Relaxed structures: Fm-3m SrCl2(111) on R-3m RbLaO2(0001)

7 cells of SrCl2(111) on 12 of RbLaO2(0001), with [2-31] along [01-10]; the film is strained by −1.0% and −1.0% in the plane and +1.4% along its normal. The learned potential PET-MAD placed the film on the substrate, for up to three pairs of terminations. DFT then relaxed up to 6 Å on each side of the interface, with the rest of the substrate held and the rest of the film rigid, and the same atoms of each slab alone.

The interface (70 Cl, 36 La, 72 O, 36 Rb and 35 Sr atoms), relaxed in r2SCAN+rVV10:
249
Lattice="-11.1671 6.4473 0 -11.1671 -6.4473 0 0 0 56" pbc="T T F"
Rb -9.502 -3.338 7.532
Rb -18.808 -0.114 7.532
Rb -11.363 -0.114 7.532
Rb -3.918 -0.114 7.532
Rb -13.224 3.11 7.532
Rb -5.779 3.11 7.532
O -7.562 -4.365 9.301
O -16.868 -1.141 9.301
O -9.423 -1.141 9.301
O -1.978 -1.141 9.301
O -11.284 2.083 9.301
O -3.84 2.083 9.301
O -11.115 -4.267 9.493
O -20.421 -1.044 9.493
O -12.976 -1.044 9.493
O -5.531 -1.044 9.493
O -14.837 2.18 9.493
O -7.392 2.18 9.493
La -14.891 -2.147 10.426
La -7.447 -2.147 10.426
La -16.753 1.077 10.426
La -9.308 1.077 10.426
La -1.863 1.077 10.426
La -11.169 4.301 10.426
La -9.325 -5.38 10.66
La -11.187 -2.157 10.66
La -3.742 -2.157 10.66
La -13.048 1.067 10.66
La -5.603 1.067 10.66
La -7.464 4.29 10.66
O -13.095 -3.263 11.719
O -5.65 -3.263 11.719
O -14.956 -0.039 11.719
O -7.511 -0.039 11.719
O -0.067 -0.04 11.719
O -9.372 3.184 11.719
O -16.711 -3.199 11.801
O -9.266 -3.199 11.801
O -18.572 0.024 11.801
O -11.127 0.024 11.801
O -3.683 0.024 11.801
O -12.989 3.248 11.801
Rb -11.167 -4.298 13.773
Rb -7.445 -4.298 13.773
Rb -16.751 -1.075 13.773
Rb -13.028 -1.075 13.773
Rb -9.306 -1.075 13.773
Rb -5.583 -1.075 13.773
Rb -1.861 -1.075 13.773
Rb -14.889 2.149 13.773
Rb -11.167 2.149 13.773
Rb -7.445 2.149 13.773
Rb -3.722 2.149 13.773
Rb -9.306 5.373 13.773
O -9.306 -5.373 15.826
O -14.889 -2.149 15.826
O -11.167 -2.149 15.826
O -7.445 -2.149 15.826
O -3.722 -2.149 15.826
O -16.751 1.075 15.826
O -13.028 1.075 15.826
O -9.306 1.075 15.826
O -5.583 1.075 15.826
O -1.861 1.075 15.826
O -11.167 4.298 15.826
O -7.445 4.298 15.826
La -13.028 -3.224 17.018
La -9.306 -3.224 17.018
La -5.584 -3.224 17.018
La -18.612 0 17.018
La -14.889 0 17.018
La -11.167 0 17.018
La -7.445 0 17.018
La -3.722 0 17.018
La 0 0 17.018
La -13.028 3.224 17.018
La -9.306 3.224 17.018
La -5.584 3.224 17.018
O -11.167 -4.298 18.209
O -7.445 -4.298 18.209
O -16.751 -1.075 18.209
O -13.028 -1.075 18.209
O -9.306 -1.075 18.209
O -5.583 -1.075 18.209
O -1.861 -1.075 18.209
O -14.889 2.149 18.209
O -11.167 2.149 18.209
O -7.445 2.149 18.209
O -3.722 2.149 18.209
O -9.306 5.373 18.209
Rb -9.306 -5.373 20.263
Rb -14.889 -2.149 20.263
Rb -11.167 -2.149 20.263
Rb -7.445 -2.149 20.263
Rb -3.722 -2.149 20.263
Rb -16.751 1.075 20.263
Rb -13.028 1.075 20.263
Rb -9.306 1.075 20.263
Rb -5.583 1.075 20.263
Rb -1.861 1.075 20.263
Rb -11.167 4.298 20.263
Rb -7.445 4.298 20.263
O -9.363 -3.255 22.279
O -18.671 -0.028 22.276
O -11.225 -0.032 22.276
O -3.778 -0.033 22.268
O -13.087 3.193 22.273
O -5.64 3.195 22.266
O -11.097 -6.403 22.372
O -12.954 -3.179 22.369
O -14.819 0.045 22.367
O -7.378 0.039 22.361
O -16.682 3.261 22.367
O -9.241 3.271 22.364
La -14.879 -4.291 23.37
La -7.437 -4.291 23.389
La -16.743 -1.066 23.377
La -9.298 -1.068 23.387
La -1.851 -1.067 23.381
La -11.16 2.158 23.382
La -11.178 -4.302 23.645
La -13.038 -1.079 23.642
La -5.598 -1.079 23.631
La -14.903 2.143 23.635
La -7.458 2.144 23.627
La -9.319 5.367 23.642
O -14.962 -2.19 24.569
O -7.516 -2.187 24.58
O -16.821 1.032 24.588
O -9.377 1.04 24.573
O -1.936 1.037 24.572
O -11.246 4.256 24.581
O -9.178 -5.296 24.799
O -18.488 -2.074 24.776
O -11.04 -2.07 24.801
O -3.598 -2.074 24.79
O -5.46 1.146 24.77
O -12.903 1.153 24.791
Rb -16.577 -3.128 26.437
Rb -9.128 -3.114 26.482
Rb -18.428 0.103 26.469
Rb -10.982 0.129 26.471
Rb -3.55 0.105 26.451
Rb -12.871 3.329 26.466
Cl -17.554 1.565 29.738
Cl -11.101 -3.927 29.795
Cl -15.921 -3.025 29.815
Cl -3.125 -1.18 29.767
Cl -7.984 -0.279 29.79
Cl -12.685 0.693 29.776
Cl -9.539 4.34 29.819
Sr -13.768 -4.851 30.92
Sr -5.829 -2.105 30.875
Sr -15.381 -0.237 30.88
Sr -20.183 0.647 30.93
Sr -7.428 2.491 30.912
Sr -12.178 3.429 30.946
Sr -10.597 -1.189 30.95
Cl -13.266 -2.083 31.937
Cl -18.032 -1.177 31.94
Cl -5.278 0.648 31.921
Cl -14.867 2.51 31.919
Cl -8.458 -3.036 31.955
Cl -0.507 -0.251 31.956
Cl -10.069 1.575 31.968
Cl -13.791 -4.856 33.931
Cl -5.808 -2.098 33.924
Cl -10.598 -1.185 33.949
Cl -15.38 -0.251 33.924
Cl -20.171 0.657 33.944
Cl -7.402 2.504 33.932
Cl -12.198 3.426 33.944
Sr -8.47 -3.021 34.964
Sr -13.256 -2.1 34.964
Sr -18.042 -1.179 34.964
Sr -0.493 -0.258 34.964
Sr -5.279 0.663 34.964
Sr -10.065 1.584 34.964
Sr -14.851 2.505 34.964
Cl -11.13 -3.942 35.997
Cl -15.916 -3.021 35.997
Cl -3.153 -1.179 35.997
Cl -7.939 -0.258 35.997
Cl -12.725 0.663 35.997
Cl -17.511 1.584 35.997
Cl -9.535 4.347 35.997
Cl -8.47 -3.022 38.008
Cl -13.256 -2.101 38.008
Cl -18.042 -1.18 38.008
Cl -0.494 -0.259 38.008
Cl -5.279 0.662 38.008
Cl -10.065 1.583 38.008
Cl -14.851 2.504 38.008
Sr -11.129 -3.942 39.041
Sr -15.915 -3.021 39.041
Sr -3.152 -1.179 39.041
Sr -7.938 -0.258 39.041
Sr -12.724 0.663 39.041
Sr -17.51 1.584 39.041
Sr -9.534 4.347 39.041
Cl -13.789 -4.863 40.074
Cl -5.812 -2.1 40.074
Cl -10.598 -1.179 40.074
Cl -15.384 -0.258 40.074
Cl -20.17 0.663 40.074
Cl -7.408 2.505 40.074
Cl -12.193 3.426 40.074
Cl -11.129 -3.943 42.086
Cl -15.915 -3.022 42.086
Cl -3.152 -1.18 42.086
Cl -7.938 -0.259 42.086
Cl -12.724 0.662 42.086
Cl -17.51 1.583 42.086
Cl -9.534 4.346 42.086
Sr -13.788 -4.863 43.118
Sr -5.811 -2.1 43.118
Sr -10.597 -1.179 43.118
Sr -15.383 -0.258 43.118
Sr -20.169 0.663 43.118
Sr -7.406 2.505 43.118
Sr -12.192 3.426 43.118
Cl -8.473 -3.02 44.145
Cl -13.258 -2.099 44.145
Cl -18.044 -1.178 44.145
Cl -0.496 -0.257 44.145
Cl -5.282 0.664 44.145
Cl -10.068 1.585 44.145
Cl -14.854 2.506 44.145
Cl -13.783 -4.866 46.141
Cl -5.807 -2.102 46.141
Cl -10.592 -1.181 46.141
Cl -15.378 -0.26 46.141
Cl -20.164 0.661 46.141
Cl -7.402 2.503 46.141
Cl -12.188 3.424 46.141
Sr -8.469 -3.023 47.168
Sr -13.255 -2.102 47.168
Sr -18.041 -1.181 47.168
Sr -0.493 -0.26 47.168
Sr -5.279 0.661 47.168
Sr -10.064 1.582 47.168
Sr -14.85 2.503 47.168
Cl -11.123 -3.946 48.301
Cl -15.909 -3.025 48.301
Cl -3.147 -1.183 48.301
Cl -7.933 -0.262 48.301
Cl -12.719 0.659 48.301
Cl -17.505 1.58 48.301
Cl -9.528 4.343 48.301

The strained slab of Fm-3m SrCl2(111) alone (70 Cl and 35 Sr atoms), relaxed in r2SCAN+rVV10:
105
Lattice="-11.1671 6.4473 0 -11.1671 -6.4473 0 0 0 32" pbc="T T F"
Cl -11.135 -3.943 6.742
Cl -15.921 -3.022 6.742
Cl -3.159 -1.18 6.742
Cl -7.945 -0.259 6.742
Cl -12.731 0.662 6.742
Cl -17.517 1.583 6.742
Cl -9.54 4.346 6.742
Sr -13.796 -4.863 7.872
Sr -5.819 -2.099 7.872
Sr -10.605 -1.178 7.872
Sr -15.391 -0.257 7.872
Sr -20.177 0.664 7.872
Sr -7.414 2.506 7.872
Sr -12.2 3.427 7.872
Cl -8.478 -3.021 8.899
Cl -13.264 -2.1 8.899
Cl -18.05 -1.179 8.899
Cl -0.502 -0.258 8.899
Cl -5.288 0.663 8.899
Cl -10.073 1.584 8.899
Cl -14.859 2.506 8.899
Cl -13.796 -4.863 10.895
Cl -5.819 -2.1 10.895
Cl -10.605 -1.179 10.895
Cl -15.391 -0.258 10.895
Cl -20.177 0.663 10.895
Cl -7.414 2.505 10.895
Cl -12.2 3.426 10.895
Sr -8.477 -3.021 11.922
Sr -13.263 -2.1 11.922
Sr -18.049 -1.179 11.922
Sr -0.501 -0.258 11.922
Sr -5.287 0.664 11.922
Sr -10.073 1.584 11.922
Sr -14.858 2.506 11.922
Cl -11.137 -3.942 12.954
Cl -15.923 -3.021 12.954
Cl -3.161 -1.178 12.954
Cl -7.947 -0.257 12.954
Cl -12.733 0.664 12.954
Cl -17.518 1.585 12.954
Cl -9.542 4.348 12.954
Cl -8.477 -3.021 14.966
Cl -13.263 -2.1 14.966
Cl -18.049 -1.179 14.966
Cl -0.501 -0.258 14.966
Cl -5.287 0.663 14.966
Cl -10.073 1.584 14.966
Cl -14.859 2.505 14.966
Sr -11.136 -3.942 15.999
Sr -15.922 -3.021 15.999
Sr -3.16 -1.179 15.999
Sr -7.946 -0.258 15.999
Sr -12.731 0.664 15.999
Sr -17.517 1.585 15.999
Sr -9.541 4.348 15.999
Cl -13.796 -4.863 17.032
Cl -5.82 -2.099 17.032
Cl -10.605 -1.178 17.032
Cl -15.391 -0.257 17.032
Cl -20.177 0.664 17.032
Cl -7.415 2.506 17.032
Cl -12.201 3.427 17.032
Cl -11.136 -3.942 19.043
Cl -15.922 -3.021 19.043
Cl -3.16 -1.179 19.043
Cl -7.946 -0.258 19.043
Cl -12.731 0.663 19.043
Cl -17.517 1.584 19.043
Cl -9.541 4.347 19.043
Sr -13.795 -4.863 20.076
Sr -5.818 -2.1 20.076
Sr -10.604 -1.179 20.076
Sr -15.39 -0.258 20.076
Sr -20.176 0.664 20.076
Sr -7.414 2.506 20.076
Sr -12.2 3.427 20.076
Cl -8.48 -3.02 21.102
Cl -13.266 -2.099 21.102
Cl -18.052 -1.178 21.102
Cl -0.503 -0.257 21.102
Cl -5.289 0.664 21.102
Cl -10.075 1.586 21.102
Cl -14.861 2.506 21.102
Cl -13.79 -4.865 23.099
Cl -5.814 -2.102 23.099
Cl -10.6 -1.181 23.099
Cl -15.386 -0.26 23.099
Cl -20.172 0.661 23.099
Cl -7.409 2.503 23.099
Cl -12.195 3.424 23.099
Sr -8.476 -3.023 24.125
Sr -13.262 -2.102 24.125
Sr -18.048 -1.18 24.125
Sr -0.5 -0.259 24.125
Sr -5.286 0.662 24.125
Sr -10.072 1.583 24.125
Sr -14.858 2.504 24.125
Cl -11.131 -3.946 25.259
Cl -15.917 -3.025 25.259
Cl -3.154 -1.183 25.259
Cl -7.94 -0.262 25.259
Cl -12.726 0.659 25.259
Cl -17.512 1.581 25.259
Cl -9.535 4.344 25.259
